Relaxed structures: P-4m2 AlGaAs2(112) [zincblende (110)] on P63/mmc MoS2(0001)

2 cells of AlGaAs2(112) on 10 of MoS2(0001), with [1-10] along [1-100]; the film is strained by −0.9% and −2.7% in the plane and +1.4% along its normal. The learned potential PET-MAD placed the film on the substrate, for up to three pairs of terminations. DFT then relaxed up to 6 Å on each side of the interface, with the rest of the substrate held and the rest of the film rigid, and the same atoms of each slab alone.

The interface (22 Al, 44 As, 22 Ga, 40 Mo and 80 S atoms), relaxed in r2SCAN+rVV10:
208
Lattice="0 5.4989 0 -15.8738 0 0 0 0 60.48" pbc="T T F"
S -14.288 0.918 7.471
S -11.113 0.918 7.471
S -7.938 0.918 7.471
S -4.763 0.918 7.471
S -1.589 0.918 7.471
S -12.7 3.667 7.471
S -9.525 3.667 7.471
S -6.351 3.667 7.471
S -3.176 3.667 7.471
S -0.001 3.667 7.471
Mo -12.701 1.833 9.026
Mo -9.527 1.833 9.026
Mo -6.352 1.833 9.026
Mo -3.177 1.833 9.026
Mo -0.002 1.833 9.026
Mo -14.289 4.583 9.026
Mo -11.114 4.583 9.026
Mo -7.939 4.583 9.026
Mo -4.764 4.583 9.026
Mo -1.59 4.583 9.026
S -14.289 0.918 10.582
S -11.114 0.918 10.582
S -7.939 0.918 10.582
S -4.764 0.918 10.582
S -1.589 0.918 10.582
S -12.701 3.668 10.582
S -9.526 3.668 10.582
S -6.352 3.668 10.582
S -3.177 3.668 10.582
S -0.002 3.668 10.582
S -12.699 1.833 13.632
S -9.524 1.833 13.632
S -6.349 1.833 13.632
S -3.175 1.833 13.632
S 0 1.833 13.632
S -14.287 4.582 13.632
S -11.112 4.582 13.632
S -7.937 4.582 13.632
S -4.762 4.582 13.632
S -1.587 4.582 13.632
Mo -14.287 0.916 15.188
Mo -11.112 0.916 15.188
Mo -7.937 0.916 15.188
Mo -4.762 0.916 15.188
Mo -1.587 0.916 15.188
Mo -12.699 3.666 15.188
Mo -9.524 3.666 15.188
Mo -6.349 3.666 15.188
Mo -3.175 3.666 15.188
Mo 0 3.666 15.188
S -12.699 1.833 16.743
S -9.524 1.833 16.743
S -6.349 1.833 16.743
S -3.175 1.833 16.743
S 0 1.833 16.743
S -14.287 4.582 16.743
S -11.112 4.582 16.743
S -7.937 4.582 16.743
S -4.762 4.582 16.743
S -1.587 4.582 16.743
S -14.287 0.916 19.833
S -11.112 0.916 19.833
S -7.937 0.916 19.833
S -4.762 0.916 19.833
S -1.587 0.916 19.833
S -12.699 3.666 19.833
S -9.524 3.666 19.833
S -6.349 3.666 19.833
S -3.175 3.666 19.833
S 0 3.666 19.833
Mo -12.699 1.833 21.389
Mo -9.524 1.833 21.389
Mo -6.349 1.833 21.389
Mo -3.175 1.833 21.389
Mo 0 1.833 21.389
Mo -14.287 4.582 21.389
Mo -11.112 4.582 21.389
Mo -7.937 4.582 21.389
Mo -4.762 4.582 21.389
Mo -1.587 4.582 21.389
S -14.287 0.916 22.944
S -11.112 0.916 22.944
S -7.937 0.916 22.944
S -4.762 0.916 22.944
S -1.587 0.916 22.944
S -12.699 3.666 22.944
S -9.524 3.666 22.944
S -6.349 3.666 22.944
S -3.175 3.666 22.944
S 0 3.666 22.944
S -15.869 1.828 25.992
S -12.693 1.826 25.99
S -9.518 1.83 25.993
S -6.344 1.835 25.997
S -3.168 1.834 25.996
S -14.281 4.564 26
S -11.106 4.566 25.999
S -7.93 4.578 26
S -4.756 4.582 25.999
S -1.582 4.574 26
Mo -14.28 0.906 27.539
Mo -11.106 0.907 27.541
Mo -7.932 0.916 27.548
Mo -4.756 0.92 27.549
Mo -1.581 0.913 27.547
Mo -15.87 3.654 27.558
Mo -12.693 3.651 27.559
Mo -9.516 3.657 27.557
Mo -6.343 3.665 27.556
Mo -3.17 3.663 27.557
S -15.861 1.815 29.1
S -12.694 1.81 29.096
S -9.525 1.819 29.103
S -6.346 1.829 29.113
S -3.164 1.827 29.111
S -14.283 4.577 29.111
S -11.102 4.578 29.11
S -7.928 4.588 29.105
S -4.756 4.593 29.1
S -1.585 4.585 29.108
As -0.68 3.234 32.249
As -8.602 3.232 32.251
As -4.631 3.247 32.257
As -12.563 3.26 32.266
Al -14.566 4.431 32.893
Ga -10.573 4.438 32.913
Al -6.622 4.429 32.91
Ga -2.647 4.437 32.916
Al -12.576 2.109 34.431
Ga -8.598 2.11 34.449
Al -4.636 2.108 34.436
Ga -0.655 2.11 34.446
As -14.553 0.693 34.536
As -10.585 0.706 34.549
As -6.616 0.697 34.542
As -2.647 0.707 34.549
As -12.563 3.41 36.53
As -8.6 3.426 36.533
As -4.625 3.412 36.531
As -0.663 3.425 36.532
Ga -14.546 4.819 36.572
Al -10.587 4.824 36.569
Ga -6.609 4.819 36.575
Al -2.647 4.825 36.569
As -14.552 0.696 38.578
As -10.569 0.684 38.582
As -6.615 0.696 38.578
As -2.632 0.684 38.582
Ga -12.556 2.079 38.585
Al -8.596 2.088 38.577
Ga -4.619 2.079 38.585
Al -0.659 2.088 38.577
As -12.575 3.446 40.607
As -8.592 3.433 40.611
As -4.638 3.446 40.607
As -0.655 3.433 40.611
Al -14.556 4.838 40.605
Ga -10.579 4.828 40.613
Al -6.619 4.838 40.605
Ga -2.642 4.828 40.613
As -14.552 0.684 42.64
As -10.598 0.696 42.635
As -6.615 0.684 42.64
As -2.662 0.696 42.635
Al -12.579 2.088 42.634
Ga -8.602 2.079 42.642
Al -4.642 2.088 42.634
Ga -0.665 2.079 42.642
As -12.575 3.433 44.668
As -8.621 3.446 44.664
As -4.638 3.433 44.668
As -0.684 3.446 44.664
Ga -14.562 4.828 44.67
Al -10.602 4.838 44.662
Ga -6.625 4.828 44.67
Al -2.665 4.838 44.662
As -14.581 0.696 46.693
As -10.598 0.684 46.697
As -6.644 0.696 46.693
As -2.661 0.684 46.697
Ga -12.585 2.079 46.699
Al -8.625 2.088 46.691
Ga -4.648 2.079 46.699
Al -0.688 2.088 46.691
As -12.594 3.41 48.75
As -8.609 3.418 48.735
As -4.657 3.41 48.75
As -0.672 3.418 48.735
Al -14.566 4.825 48.694
Ga -10.604 4.808 48.702
Al -6.63 4.825 48.694
Ga -2.667 4.808 48.702
As -14.563 0.697 50.713
As -10.605 0.688 50.725
As -6.627 0.697 50.713
As -2.668 0.688 50.725
Ga -8.622 2.094 50.832
Ga -0.685 2.094 50.832
Al -12.578 2.099 50.853
Al -4.641 2.099 50.853
Ga -14.579 4.409 52.329
Al -10.592 4.407 52.349
Ga -6.642 4.409 52.329
Al -2.655 4.407 52.349
As -12.591 3.245 53.023
As -8.611 3.221 53.029
As -4.654 3.245 53.023
As -0.674 3.221 53.029

The strained slab of P-4m2 AlGaAs2(112) [zincblende (110)] alone (22 Al, 44 As and 22 Ga atoms), relaxed in r2SCAN+rVV10:
88
Lattice="0 5.4989 0 -15.8738 0 0 0 0 34.56" pbc="T T F"
As -8.605 3.23 6.88
As -0.667 3.23 6.88
As -12.562 3.252 6.887
As -4.625 3.253 6.888
Al -14.558 4.411 7.572
Ga -10.575 4.42 7.575
Al -6.622 4.411 7.572
Ga -2.637 4.42 7.575
Al -12.569 2.106 9.062
Ga -8.592 2.103 9.081
Al -4.632 2.106 9.062
Ga -0.655 2.103 9.081
As -14.547 0.692 9.191
As -10.582 0.702 9.197
As -6.61 0.691 9.191
As -2.645 0.702 9.197
As -12.558 3.407 11.167
As -8.596 3.422 11.171
As -4.621 3.407 11.167
As -0.659 3.422 11.171
Ga -14.541 4.816 11.223
Al -10.582 4.822 11.217
Ga -6.604 4.816 11.223
Al -2.645 4.822 11.217
As -14.547 0.698 13.221
As -10.564 0.686 13.225
As -6.61 0.698 13.221
As -2.627 0.686 13.225
Ga -12.55 2.081 13.227
Al -8.591 2.09 13.22
Ga -4.614 2.081 13.227
Al -0.654 2.09 13.22
As -12.57 3.448 15.25
As -4.633 3.448 15.25
Al -14.551 4.84 15.248
Al -6.614 4.84 15.248
As -8.587 3.435 15.254
As -0.65 3.435 15.254
Ga -10.574 4.83 15.256
Ga -2.637 4.83 15.256
As -14.547 0.686 17.283
As -10.593 0.698 17.278
As -6.61 0.686 17.283
As -2.656 0.698 17.278
Al -12.574 2.09 17.277
Ga -8.597 2.081 17.285
Al -4.637 2.09 17.277
Ga -0.66 2.081 17.285
As -12.57 3.435 19.311
As -8.616 3.448 19.307
As -4.633 3.435 19.311
As -0.679 3.448 19.307
Ga -14.557 4.83 19.313
Al -10.597 4.84 19.305
Ga -6.62 4.83 19.313
Al -2.66 4.84 19.305
As -14.576 0.698 21.336
As -10.593 0.686 21.34
As -6.639 0.698 21.336
As -2.656 0.686 21.34
Ga -12.58 2.081 21.342
Al -8.62 2.09 21.334
Ga -4.643 2.081 21.342
Al -0.683 2.09 21.334
Al -14.561 4.828 23.337
Ga -10.599 4.81 23.345
Al -6.624 4.828 23.337
Ga -2.662 4.81 23.345
As -12.589 3.412 23.393
As -8.604 3.42 23.378
As -4.652 3.412 23.393
As -0.667 3.42 23.378
As -14.558 0.699 25.356
As -10.6 0.69 25.368
As -6.621 0.699 25.356
As -2.663 0.69 25.368
Al -12.572 2.101 25.496
Ga -8.616 2.096 25.475
Al -4.635 2.101 25.496
Ga -0.679 2.096 25.475
Ga -14.574 4.411 26.972
Al -10.587 4.409 26.992
Ga -6.637 4.411 26.972
Al -2.65 4.409 26.992
As -12.585 3.247 27.666
As -8.606 3.223 27.672
As -4.648 3.247 27.666
As -0.669 3.223 27.672
